Relaxed structures from a DFT study of interstitial Al at the Frank partial of vacancy type in Si (Fd-3m)

They can include metastable forms and reference structures, such as a clean host or a free molecule. Learned potentials proposed many of the starting structures, and made any amorphous part.

The defect in the dipole's cell (AlSi616, charge -1), relaxed in r2SCAN:
617
Lattice="21.269 -20.057 -2.2998 19.0102 20.057 1.6686 0 0 15.3992" pbc="T T T"
Si 31.865 -7.038 -0.559
Si 34.034 -6.026 -0.592
Si 34.058 -3.629 -0.614
Si 29.577 -3.171 -0.615
Si 36.303 -2.797 -0.622
Si 23.007 -13.391 -0.361
Si 23.038 -11.041 -0.365
Si 29.718 -10.606 -0.449
Si 25.264 -10.177 -0.395
Si 25.3 -7.821 -0.395
Si 20.747 -7.3 -0.356
Si 27.484 -6.822 -0.435
Si 20.737 -4.993 -0.351
Si 27.516 -4.45 -0.42
Si 22.942 -4.223 -0.361
Si 18.594 -1.134 -0.364
Si 18.47 -17.268 -0.326
Si 20.735 -16.519 -0.343
Si 20.753 -14.171 -0.34
Si 16.189 -13.317 -0.299
Si 16.204 -10.953 -0.292
Si 18.489 -10.339 -0.328
Si 18.505 -8.02 -0.334
Si 14.021 -6.878 -0.291
Si 14.037 -4.544 -0.326
Si 16.343 -4.166 -0.342
Si 22.76 -1.943 -0.289
Si 11.759 -9.712 -0.194
Si 11.731 -7.326 -0.162
Si 24.87 -1.124 -0.216
Si 7.357 -6.057 -0.082
Si 24.841 1.144 -0.121
Si 7.393 -3.641 -0.041
Si 9.661 -2.889 -0.045
Si 2.828 -0.391 0.044
Si 27.123 1.38 0.032
Si 7.309 0.432 0.131
Si 9.545 -0.353 0.244
Si 30.705 0.343 1.125
Si 33.002 -0.423 1.211
Si 30.74 -3.885 1.32
Si 32.92 -2.859 1.308
Si 13.176 -1.365 1.279
Si 39.732 -0.382 1.312
Si 37.498 0.407 1.304
Si 30.722 -6.309 1.367
Si 15.453 -1.132 1.436
Si 30.614 2.907 1.388
Si 32.897 3.662 1.371
Si 32.919 6.086 1.408
Si 26.373 -13.268 1.536
Si 26.407 -10.895 1.524
Si 28.581 -9.889 1.482
Si 28.629 -7.504 1.477
Si 24.14 -7.149 1.539
Si 26.328 -3.874 1.529
Si 15.421 1.133 1.533
Si 28.545 7.367 1.496
Si 28.518 9.75 1.523
Si 21.876 -17.29 1.581
Si 24.129 -16.497 1.571
Si 17.328 -14.114 1.616
Si 24.149 -14.136 1.561
Si 19.606 -13.419 1.589
Si 19.633 -11.08 1.592
Si 21.889 -10.319 1.565
Si 15.112 -10.089 1.641
Si 21.91 -7.986 1.564
Si 15.111 -7.745 1.628
Si 17.402 -7.239 1.594
Si 17.422 -4.941 1.584
Si 24.136 -4.819 1.554
Si 19.642 -4.227 1.578
Si 12.966 -3.653 1.597
Si 19.609 -1.92 1.569
Si 21.753 -1.154 1.632
Si 17.529 1.955 1.607
Si 26.259 6.901 1.615
Si 21.793 10.355 1.65
Si 24.075 10.974 1.616
Si 24.093 13.335 1.626
Si 12.838 -10.639 1.713
Si 26.08 -1.586 1.712
Si 21.698 1.147 1.682
Si 17.344 4.234 1.681
Si 23.938 4.182 1.664
Si 12.757 4.434 1.74
Si 26.243 4.567 1.652
Si 19.547 5.007 1.671
Si 19.535 7.314 1.678
Si 14.974 7.822 1.715
Si 21.776 8.036 1.657
Si 15.008 10.183 1.713
Si 17.239 11.049 1.685
Si 17.277 13.401 1.681
Si 19.534 14.184 1.662
Si 19.57 16.534 1.668
Si 21.841 17.283 1.661
Si 8.413 -6.997 1.827
Si 10.658 -6.37 1.788
Si 10.662 -3.953 1.838
Si 23.842 1.91 1.784
Si 12.785 6.814 1.753
Si 10.552 10.615 1.765
Si 3.979 -3.561 1.912
Si 6.248 -2.81 1.901
Si 3.998 2.788 1.945
Si 10.685 3.146 1.933
Si 6.228 3.65 1.935
Si 6.242 6.041 1.909
Si 8.411 7.05 1.877
Si 6.197 -0.399 2.031
Si 27.695 0.125 2.015
Si 3.962 0.397 1.982
Si 10.56 0.68 2.226
Si 29.71 -0.716 2.984
Si 12.6 -0.116 3.146
Si 34.059 -3.635 3.239
Si 29.586 -3.168 3.25
Si 36.291 -2.778 3.228
Si 36.34 -0.387 3.2
Si 34.11 0.423 3.157
Si 31.864 -7.04 3.291
Si 34.034 -6.028 3.26
Si 34.05 2.829 3.276
Si 36.317 3.581 3.265
Si 29.613 4.015 3.349
Si 29.718 -10.605 3.401
Si 27.49 -6.816 3.416
Si 27.517 -4.443 3.432
Si 16.451 -1.896 3.381
Si 29.615 6.422 3.4
Si 31.864 7.031 3.352
Si 18.453 -17.269 3.514
Si 20.723 -16.521 3.504
Si 20.75 -14.172 3.509
Si 23.006 -13.39 3.488
Si 16.19 -13.314 3.548
Si 23.039 -11.039 3.485
Si 18.489 -10.338 3.522
Si 25.267 -10.174 3.454
Si 18.505 -8.019 3.515
Si 25.303 -7.816 3.456
Si 20.747 -7.3 3.494
Si 20.737 -4.993 3.499
Si 14.037 -4.544 3.523
Si 16.343 -4.166 3.508
Si 22.941 -4.222 3.489
Si 18.593 -1.133 3.484
Si 18.536 1.167 3.535
Si 14.213 1.592 3.453
Si 25.168 7.769 3.545
Si 25.168 10.113 3.534
Si 27.44 10.674 3.465
Si 16.205 -10.953 3.556
Si 14.02 -6.878 3.558
Si 22.76 -1.942 3.56
Si 24.87 -1.122 3.631
Si 20.68 1.935 3.596
Si 27.316 3.674 3.576
Si 13.957 3.878 3.64
Si 20.641 4.241 3.593
Si 16.147 4.829 3.616
Si 22.86 4.958 3.588
Si 16.141 7.158 3.632
Si 22.879 7.257 3.578
Si 18.371 7.999 3.607
Si 18.391 10.332 3.605
Si 13.866 10.906 3.643
Si 20.647 11.096 3.58
Si 13.905 13.283 3.632
Si 20.68 13.434 3.583
Si 16.135 14.142 3.611
Si 22.957 14.134 3.559
Si 16.169 16.503 3.609
Si 18.424 17.299 3.597
Si 11.758 -9.711 3.656
Si 11.73 -7.325 3.688
Si 24.84 1.145 3.729
Si 11.648 7.508 3.69
Si 11.691 9.898 3.684
Si 7.357 -6.055 3.768
Si 7.392 -3.64 3.809
Si 9.661 -2.889 3.805
Si 9.552 6.319 3.8
Si 2.83 -0.391 3.897
Si 0.59 0.392 3.877
Si 27.12 1.38 3.884
Si 7.363 2.865 3.864
Si 9.538 3.891 3.851
Si 7.309 0.432 3.982
Si 9.546 -0.352 4.094
Si 30.747 0.376 4.924
Si 32.978 -0.418 5.044
Si 13.177 -1.364 5.128
Si 37.473 0.406 5.136
Si 30.726 -6.315 5.22
Si 30.751 -3.893 5.173
Si 32.919 -2.852 5.157
Si 39.715 -0.38 5.157
Si 30.622 2.916 5.209
Si 32.891 3.666 5.211
Si 28.581 -9.889 5.333
Si 28.63 -7.504 5.329
Si 15.454 -1.132 5.286
Si 32.925 6.083 5.255
Si 28.546 7.367 5.345
Si 21.871 -17.29 5.425
Si 24.126 -16.497 5.419
Si 24.148 -14.136 5.41
Si 19.605 -13.419 5.438
Si 26.373 -13.268 5.386
Si 19.633 -11.08 5.441
Si 26.407 -10.894 5.374
Si 21.889 -10.319 5.414
Si 21.91 -7.986 5.414
Si 17.402 -7.24 5.443
Si 24.14 -7.148 5.389
Si 17.421 -4.941 5.433
Si 24.135 -4.819 5.404
Si 19.641 -4.227 5.427
Si 26.326 -3.872 5.381
Si 12.966 -3.652 5.447
Si 19.607 -1.92 5.417
Si 15.422 1.134 5.383
Si 28.518 9.751 5.374
Si 17.326 -14.115 5.463
Si 15.111 -10.091 5.489
Si 15.111 -7.747 5.477
Si 21.75 -1.154 5.479
Si 21.693 1.148 5.53
Si 17.53 1.955 5.457
Si 17.342 4.235 5.531
Si 23.937 4.183 5.513
Si 26.242 4.567 5.497
Si 19.545 5.007 5.521
Si 26.259 6.901 5.464
Si 19.534 7.314 5.528
Si 21.776 8.036 5.506
Si 21.792 10.355 5.5
Si 17.239 11.048 5.535
Si 24.074 10.974 5.466
Si 24.093 13.336 5.476
Si 17.278 13.399 5.533
Si 19.534 14.184 5.512
Si 19.569 16.533 5.52
Si 21.841 17.283 5.513
Si 12.837 -10.642 5.561
Si 10.658 -6.369 5.638
Si 26.077 -1.584 5.561
Si 23.836 1.911 5.63
Si 12.758 4.434 5.589
Si 12.786 6.813 5.602
Si 14.974 7.822 5.564
Si 15.008 10.183 5.563
Si 10.552 10.613 5.615
Si 8.412 -6.995 5.677
Si 10.662 -3.952 5.688
Si 8.412 7.05 5.726
Si 3.979 -3.561 5.762
Si 6.248 -2.81 5.752
Si 3.964 0.397 5.834
Si 3.999 2.788 5.795
Si 10.685 3.146 5.782
Si 6.229 3.65 5.785
Si 6.242 6.041 5.759
Si 6.199 -0.398 5.883
Si 27.688 0.127 5.868
Si 10.561 0.68 6.076
Si 29.729 -0.669 6.783
Si 36.328 -0.383 7.044
Si 12.601 -0.116 6.996
Si 34.094 0.42 6.993
Si 31.869 -7.047 7.141
Si 34.035 -6.029 7.11
Si 34.058 -3.635 7.085
Si 29.598 -3.14 7.085
Si 36.289 -2.775 7.077
Si 34.04 2.832 7.118
Si 36.309 3.58 7.11
Si 16.451 -1.896 7.231
Si 29.619 3.978 7.177
Si 29.622 6.398 7.236
Si 31.866 7.027 7.195
Si 23.006 -13.389 7.337
Si 23.04 -11.038 7.334
Si 29.719 -10.606 7.252
Si 25.268 -10.171 7.305
Si 25.306 -7.813 7.306
Si 20.747 -7.3 7.343
Si 27.493 -6.808 7.266
Si 20.735 -4.993 7.348
Si 27.528 -4.43 7.279
Si 22.938 -4.223 7.338
Si 18.595 -1.133 7.334
Si 14.214 1.592 7.303
Si 27.439 10.678 7.313
Si 18.454 -17.268 7.356
Si 20.725 -16.52 7.351
Si 20.751 -14.171 7.357
Si 16.189 -13.314 7.396
Si 16.205 -10.952 7.406
Si 18.488 -10.338 7.371
Si 18.504 -8.019 7.365
Si 14.02 -6.878 7.408
Si 14.037 -4.544 7.373
Si 16.343 -4.166 7.358
Si 22.752 -1.943 7.408
Si 18.536 1.167 7.385
Si 20.68 1.934 7.447
Si 27.315 3.673 7.42
Si 20.64 4.241 7.442
Si 22.858 4.958 7.436
Si 22.879 7.257 7.428
Si 25.168 7.768 7.394
Si 25.168 10.113 7.383
Si 20.647 11.095 7.43
Si 20.679 13.434 7.433
Si 22.957 14.134 7.41
Si 18.42 17.301 7.446
Si 11.759 -9.713 7.503
Si 11.731 -7.326 7.537
Si 24.86 -1.122 7.476
Si 13.957 3.879 7.49
Si 16.147 4.83 7.466
Si 16.14 7.159 7.483
Si 11.651 7.508 7.54
Si 18.371 7.999 7.458
Si 11.693 9.896 7.533
Si 18.391 10.332 7.456
Si 13.868 10.904 7.494
Si 13.906 13.281 7.482
Si 16.133 14.146 7.459
Si 16.163 16.508 7.453
Si 7.357 -6.056 7.618
Si 24.826 1.144 7.576
Si 7.393 -3.641 7.66
Si 9.662 -2.889 7.655
Si 2.824 -0.391 7.745
Si 0.58 0.391 7.721
Si 27.103 1.383 7.727
Si 7.365 2.866 7.713
Si 9.54 3.892 7.701
Si 9.554 6.319 7.65
Si 7.312 0.432 7.832
Si 9.547 -0.353 7.945
Si 30.739 0.368 8.763
Si 32.976 -0.415 8.89
Si 30.754 -3.893 9.009
Si 32.922 -2.847 9.006
Si 13.177 -1.365 8.979
Si 39.71 -0.379 9.005
Si 37.466 0.406 8.979
Si 30.728 -6.315 9.064
Si 15.455 -1.132 9.136
Si 30.623 2.909 9.056
Si 32.888 3.67 9.054
Si 32.924 6.085 9.103
Si 26.374 -13.267 9.235
Si 26.408 -10.894 9.223
Si 28.582 -9.889 9.183
Si 28.631 -7.503 9.177
Si 24.14 -7.148 9.238
Si 26.326 -3.873 9.225
Si 15.422 1.134 9.233
Si 28.546 7.365 9.179
Si 28.518 9.749 9.215
Si 21.876 -17.289 9.27
Si 24.129 -16.496 9.266
Si 17.33 -14.111 9.311
Si 24.149 -14.135 9.259
Si 19.608 -13.417 9.286
Si 19.634 -11.079 9.29
Si 21.89 -10.318 9.264
Si 15.112 -10.09 9.338
Si 21.91 -7.985 9.263
Si 15.111 -7.745 9.327
Si 17.402 -7.239 9.293
Si 17.421 -4.941 9.283
Si 24.135 -4.819 9.252
Si 19.641 -4.227 9.277
Si 12.966 -3.653 9.297
Si 19.607 -1.92 9.269
Si 21.751 -1.153 9.331
Si 17.531 1.955 9.307
Si 26.241 4.566 9.341
Si 26.26 6.901 9.312
Si 21.792 10.354 9.35
Si 24.075 10.974 9.316
Si 24.094 13.335 9.326
Si 12.837 -10.64 9.412
Si 26.058 -1.587 9.408
Si 21.692 1.148 9.382
Si 17.343 4.234 9.381
Si 23.936 4.182 9.36
Si 12.758 4.435 9.44
Si 19.546 5.006 9.372
Si 19.535 7.313 9.378
Si 14.974 7.824 9.416
Si 21.776 8.035 9.356
Si 15.007 10.185 9.416
Si 17.238 11.05 9.386
Si 17.275 13.402 9.382
Si 19.532 14.185 9.363
Si 19.566 16.535 9.368
Si 21.839 17.283 9.361
Si 8.414 -7 9.526
Si 10.659 -6.371 9.487
Si 10.663 -3.953 9.538
Si 23.835 1.911 9.483
Si 12.785 6.814 9.454
Si 10.556 10.609 9.465
Si 3.979 -3.561 9.61
Si 6.248 -2.81 9.601
Si 4 2.789 9.642
Si 10.686 3.147 9.633
Si 6.23 3.65 9.634
Si 6.243 6.042 9.608
Si 8.413 7.05 9.576
Si 6.198 -0.399 9.73
Si 27.664 0.124 9.701
Si 3.964 0.398 9.68
Si 10.562 0.68 9.926
Si 29.688 -0.73 10.573
Si 12.602 -0.116 10.845
Si 34.099 0.437 10.832
Si 34.055 -3.619 10.939
Si 29.588 -3.175 10.923
Si 36.289 -2.772 10.928
Si 36.331 -0.381 10.895
Si 31.865 -7.039 10.993
Si 34.031 -6.018 10.966
Si 34.053 2.842 10.952
Si 36.323 3.584 10.956
Si 29.597 4.012 10.987
Si 31.864 7.03 11.042
Si 29.718 -10.606 11.102
Si 27.49 -6.816 11.115
Si 27.517 -4.443 11.126
Si 16.451 -1.896 11.082
Si 29.613 6.422 11.08
Si 18.471 -17.266 11.197
Si 20.737 -16.518 11.198
Si 20.754 -14.169 11.206
Si 23.008 -13.388 11.187
Si 16.198 -13.31 11.245
Si 23.04 -11.038 11.184
Si 18.491 -10.336 11.221
Si 25.267 -10.173 11.154
Si 18.505 -8.018 11.214
Si 25.304 -7.816 11.155
Si 20.748 -7.3 11.193
Si 20.737 -4.992 11.198
Si 14.037 -4.544 11.223
Si 16.343 -4.166 11.208
Si 22.941 -4.223 11.188
Si 18.595 -1.134 11.185
Si 18.536 1.167 11.237
Si 14.214 1.592 11.153
Si 25.169 7.768 11.243
Si 25.168 10.113 11.233
Si 27.441 10.671 11.161
Si 16.206 -10.948 11.256
Si 14.02 -6.879 11.258
Si 22.753 -1.943 11.261
Si 24.862 -1.122 11.334
Si 20.68 1.934 11.299
Si 27.305 3.673 11.269
Si 13.958 3.879 11.341
Si 20.642 4.241 11.293
Si 16.147 4.83 11.316
Si 22.862 4.957 11.287
Si 16.141 7.158 11.333
Si 22.88 7.256 11.278
Si 18.371 7.998 11.307
Si 18.391 10.331 11.305
Si 13.865 10.908 11.347
Si 20.648 11.095 11.28
Si 13.902 13.287 11.337
Si 20.68 13.434 11.282
Si 16.131 14.148 11.311
Si 22.958 14.133 11.259
Si 16.161 16.511 11.302
Si 18.418 17.301 11.296
Si 11.758 -9.713 11.355
Si 11.73 -7.326 11.387
Si 24.833 1.145 11.428
Si 11.65 7.508 11.392
Si 11.692 9.896 11.387
Si 7.358 -6.058 11.467
Si 7.393 -3.642 11.508
Si 9.661 -2.889 11.504
Si 9.553 6.319 11.501
Si 2.828 -0.391 11.591
Si 0.587 0.392 11.563
Si 27.113 1.381 11.573
Si 7.363 2.866 11.563
Si 9.539 3.892 11.552
Si 7.31 0.432 11.681
Si 9.546 -0.352 11.794
Si 30.673 0.346 12.544
Si 32.985 -0.389 12.739
Si 13.176 -1.364 12.828
Si 39.728 -0.381 12.85
Si 37.49 0.41 12.818
Si 30.722 -6.31 12.917
Si 30.741 -3.887 12.864
Si 32.907 -2.841 12.867
Si 30.601 2.967 12.885
Si 32.913 3.686 12.887
Si 28.579 -9.89 13.033
Si 28.629 -7.506 13.028
Si 15.454 -1.132 12.986
Si 32.927 6.106 12.957
Si 28.545 7.36 13.038
Si 21.873 -17.29 13.125
Si 24.127 -16.497 13.118
Si 24.148 -14.136 13.109
Si 19.614 -13.413 13.138
Si 26.372 -13.269 13.085
Si 19.636 -11.075 13.141
Si 26.406 -10.896 13.074
Si 21.892 -10.317 13.114
Si 21.911 -7.984 13.113
Si 17.402 -7.239 13.143
Si 24.141 -7.148 13.088
Si 17.422 -4.941 13.133
Si 24.136 -4.819 13.102
Si 19.642 -4.227 13.127
Si 26.329 -3.874 13.077
Si 12.966 -3.652 13.146
Si 19.607 -1.92 13.12
Si 15.421 1.134 13.084
Si 28.519 9.745 13.07
Si 17.335 -14.098 13.165
Si 15.113 -10.09 13.19
Si 15.111 -7.745 13.178
Si 21.752 -1.154 13.183
Si 21.695 1.147 13.233
Si 17.53 1.955 13.158
Si 17.344 4.234 13.231
Si 23.94 4.181 13.212
Si 26.244 4.567 13.197
Si 19.547 5.006 13.221
Si 26.258 6.901 13.163
Si 19.535 7.314 13.227
Si 21.777 8.035 13.206
Si 21.793 10.354 13.199
Si 17.239 11.048 13.234
Si 24.076 10.974 13.166
Si 24.094 13.335 13.175
Si 17.277 13.4 13.229
Si 19.534 14.184 13.211
Si 19.569 16.534 13.216
Si 21.841 17.283 13.21
Si 12.838 -10.639 13.263
Si 10.658 -6.37 13.338
Si 26.073 -1.586 13.26
Si 23.839 1.91 13.335
Si 12.758 4.434 13.29
Si 12.786 6.813 13.304
Si 14.974 7.822 13.265
Si 15.008 10.183 13.264
Si 10.551 10.614 13.316
Si 8.413 -6.999 13.376
Si 10.662 -3.953 13.387
Si 6.248 -2.81 13.45
Si 8.411 7.05 13.427
Si 3.979 -3.561 13.46
Si 3.962 0.397 13.529
Si 3.997 2.788 13.493
Si 10.685 3.146 13.483
Si 6.227 3.65 13.484
Si 6.241 6.04 13.458
Si 6.197 -0.398 13.58
Si 27.681 0.131 13.554
Si 10.56 0.68 13.776
Si 29.706 -0.701 14.473
Al 31.859 1.474 14.586
Si 12.6 -0.116 14.695
Si 34.203 0.396 14.71
Si 36.427 -0.413 14.753
Si 34.1 2.866 14.822
Si 36.38 3.598 14.809
Si 16.451 -1.896 14.932
Si 29.611 4.002 14.897
Si 29.613 6.417 14.946
Si 31.862 7.031 14.902
Si 14.212 1.592 15.003
Si 27.441 10.672 15.013
Si 18.537 1.167 15.086
Si 20.682 1.934 15.148
Si 27.31 3.674 15.126
Si 20.643 4.241 15.143
Si 22.862 4.958 15.137
Si 22.88 7.256 15.128
Si 25.169 7.768 15.095
Si 25.168 10.113 15.083
Si 20.648 11.095 15.129
Si 20.68 13.434 15.131
Si 22.958 14.134 15.108
Si 16.169 16.505 15.146
Si 18.425 17.3 15.144
Si 13.957 3.878 15.19
Si 16.147 4.829 15.166
Si 16.141 7.158 15.182
Si 11.648 7.51 15.24
Si 18.371 7.999 15.157
Si 11.692 9.898 15.234
Si 18.391 10.332 15.155
Si 13.867 10.907 15.194
Si 13.906 13.284 15.182
Si 16.134 14.143 15.157
Si 0.585 0.391 15.419
Si 7.363 2.866 15.413
Si 9.538 3.892 15.4
Si 9.553 6.319 15.35
